Relaxed structures: Y4SeSTe4

In Y4SeSTe4, one Te atom in 12 (site 1 of 2) was replaced by Cl, I or Bi. All runs used one cell of 30 atoms, in which the atoms and the lattice relaxed.

I substituting for Te (site 1 of 2) in Y4SeSTe4 (Imm2), 1 in 12, relaxed in r2SCAN:
30
Lattice="4.4709 -7.8477 0.001 2.2282 -3.9293 9.8779 -9.0262 -7.8962 0.0111" pbc="T T T"
Y -4.554 -13.115 0.025
Y 2.227 -9.145 0.039
Y -4.609 -5.231 0.011
Te -2.306 -14.448 1.811
Te -4.533 -10.471 1.801
Te -0.061 -10.477 1.834
Te 2.192 -6.536 1.789
Te 0.001 -2.629 1.777
I -2.269 -6.579 1.911
S -4.497 -7.837 4.841
Y -2.326 -14.524 4.946
Se -6.741 -11.83 4.911
Se 2.212 -11.844 4.869
Y -4.508 -10.4 4.948
Y 4.469 -10.412 4.925
S -0.034 -7.876 4.874
S 4.44 -7.86 4.886
Y 2.203 -6.593 4.924
Se -2.284 -11.867 4.969
Y -0.052 -10.432 4.999
Y -2.268 -6.638 5.164
Te 2.217 -6.525 8.046
Te -2.31 -14.469 8.07
Te -4.548 -10.463 8.079
Te 4.479 -10.47 8.055
Te 2.192 -14.431 8.153
Te -0.055 -10.482 8.186
Y 2.293 -9.104 9.783
Y -0.09 -13.189 9.854
Y -4.553 -13.113 9.862

I substituting for Te (site 1 of 2) in Y4SeSTe4 (Imm2), 1 in 12, relaxed in LDA (doubtful: it relaxed to a cell whose proportions differ from the given one's by over 8%):
30
Lattice="4.3523 -7.6556 0.0028 2.1725 -3.8335 9.6837 -8.7894 -7.7045 0.0081" pbc="T T T"
Y -6.604 -8.958 0.028
Y -2.254 -9.016 0.029
Y -4.439 -12.792 0.069
Y 2.171 -8.922 0.094
Y -4.473 -5.109 0.057
Te -2.251 -14.09 1.814
Te -4.419 -10.225 1.808
Te -0.056 -10.226 1.839
Te 2.134 -6.371 1.799
Te 0.015 -2.569 1.788
I -2.204 -6.416 1.869
S -4.379 -7.643 4.538
Se 2.166 -11.577 4.572
S -0.08 -7.677 4.584
S 4.333 -7.663 4.636
Se -6.56 -11.566 4.69
Se -2.205 -11.555 4.72
Y -2.257 -14.159 4.912
Y 4.352 -10.16 4.904
Y -4.392 -10.131 4.918
Y 2.126 -6.464 4.893
Y -0.015 -10.163 4.972
Y -2.231 -6.476 5.108
Te -2.243 -14.108 7.932
Te -4.429 -10.21 7.939
Te 4.361 -10.223 7.925
Te 2.156 -6.367 7.912
Te 2.14 -14.073 8.025
Te -0.055 -10.231 8.026
Y 2.217 -8.891 9.646

Bi substituting for Te (site 1 of 2) in Y4SeSTe4 (Imm2), 1 in 12, spin-polarized, relaxed in r2SCAN:
30
Lattice="4.5415 -7.8858 0.01 2.273 -3.954 9.7841 -9.0931 -7.8917 0.0068" pbc="T T T"
Y -4.569 -13.164 0.014
Y -2.304 -9.285 0.013
Y 2.269 -9.195 0.028
Y -4.635 -5.222 0.02
Y 0.087 -5.189 0.021
Bi -2.28 -6.547 1.644
Te -2.322 -14.462 1.806
Te -4.577 -10.545 1.791
Te -0.028 -10.502 1.815
Te 2.294 -6.588 1.807
Te 0.032 -2.561 1.792
Se 2.279 -11.892 4.821
S -4.535 -7.875 4.823
S -4.547 -15.77 4.935
Y -2.275 -14.537 4.896
Y -4.547 -10.454 4.884
Y 0.014 -10.478 4.908
Y 4.542 -10.453 4.904
S 0.016 -7.907 4.907
Y 2.279 -6.644 4.901
Se 2.273 -3.966 4.879
Se -2.267 -11.853 4.983
Y -2.256 -6.68 4.96
Te -2.296 -14.514 7.993
Te 2.279 -14.47 8.012
Te -4.578 -10.507 7.988
Te 4.545 -10.537 8.001
Te 2.273 -6.552 7.996
Te 0.008 -10.523 8.132
Y -4.54 -13.133 9.774

Bi substituting for Te (site 1 of 2) in Y4SeSTe4 (Imm2), 1 in 12, spin-polarized, relaxed in LDA (doubtful: it relaxed to a cell whose proportions differ from the given one's by over 8%):
30
Lattice="4.4366 -7.714 0.021 2.2187 -3.8828 9.5719 -8.8965 -7.7275 0.0204" pbc="T T T"
Y 0.069 -5.057 0.033
Y -2.27 -9.069 0.052
Y 2.207 -8.988 0.063
Bi -2.24 -6.351 1.673
Te -2.283 -14.122 1.784
Te -4.496 -10.326 1.772
Te -0.047 -10.286 1.803
Te 2.235 -6.422 1.787
Te 0.042 -2.481 1.771
Se 2.258 -11.746 4.506
S -4.446 -7.702 4.674
Y -2.236 -14.216 4.796
Y 0.057 -10.339 4.84
Y -4.468 -10.226 4.781
Y 4.398 -10.231 4.822
Y 2.227 -6.497 4.803
Se 2.197 -3.87 4.799
S -4.453 -15.432 4.9
S 0.068 -7.821 4.858
Y -2.167 -6.628 4.856
Se -2.234 -11.59 4.984
Te -2.248 -14.201 7.83
Te -4.494 -10.289 7.809
Te 4.403 -10.335 7.834
Te 2.205 -6.401 7.829
Te 2.211 -14.15 7.857
Te 0.021 -10.335 7.953
Y -2.271 -16.757 9.589
Y -4.449 -12.849 9.573
Y -2.311 -8.992 9.578
